Relaxed crystal structures

GaO(OH) (Pmn21), relaxed in r2SCAN:
{"group": "Pmn2_1", "cell": {"a": 3.121, "b": 6.211, "c": 4.579}, "sites": [["Ga", "2a", -0.5, 0.3579, 0], ["O", "2a", -0.5, 0.5705, 0.2959], ["O", "2a", 0, -0.1013, 0.6744], ["H", "2a", 0, 1.0064, 0.5206]]}

In(OH)3 (R-3), relaxed in r2SCAN:
{"group": "R-3", "cell": {"a": 11.312, "c": 6.856}, "sites": [["In", "3b", 0, 0, 0.5], ["In", "9d", 0.5, 0, 0.5], ["O", "18f", 0.1629, 0.1558, 0.324], ["O", "18f", 0.0531, 0.2732, 0.104], ["H", "18f", 0.119, 0.1927, 0.2377], ["H", "18f", 0.0913, 0.3569, 0.1833]]}

InGa3O4(OH)4 (Pm), relaxed in r2SCAN:
{"group": "Pm", "cell": {"a": 10.01, "b": 3.055, "c": 4.588, "beta": 89.55}, "sites": [["In", "1a", 0.8557, 0, 0.0542], ["Ga", "1b", 0.1543, 0.5, 0.9373], ["Ga", "1b", 0.6346, 0.5, 0.5577], ["Ga", "1a", 0.3572, 0, 0.4337], ["O", "1a", 0.2022, 0, 0.6928], ["O", "1b", 0.8006, 0.5, 0.3418], ["O", "1b", 0.3096, 0.5, 0.1906], ["O", "1a", 0.6785, 0, 0.8014], ["O", "1a", 0.0703, 0, 0.1872], ["O", "1b", 0.9567, 0.5, 0.7923], ["O", "1b", 0.4406, 0.5, 0.6823], ["O", "1a", 0.5529, 0, 0.3039], ["H", "1a", 0.1031, 0, 0.3912], ["H", "1b", 0.915, 0.5, 0.5942], ["H", "1b", 0.4102, 0.5, 0.8893], ["H", "1a", 0.5842, 0, 0.0959]]}
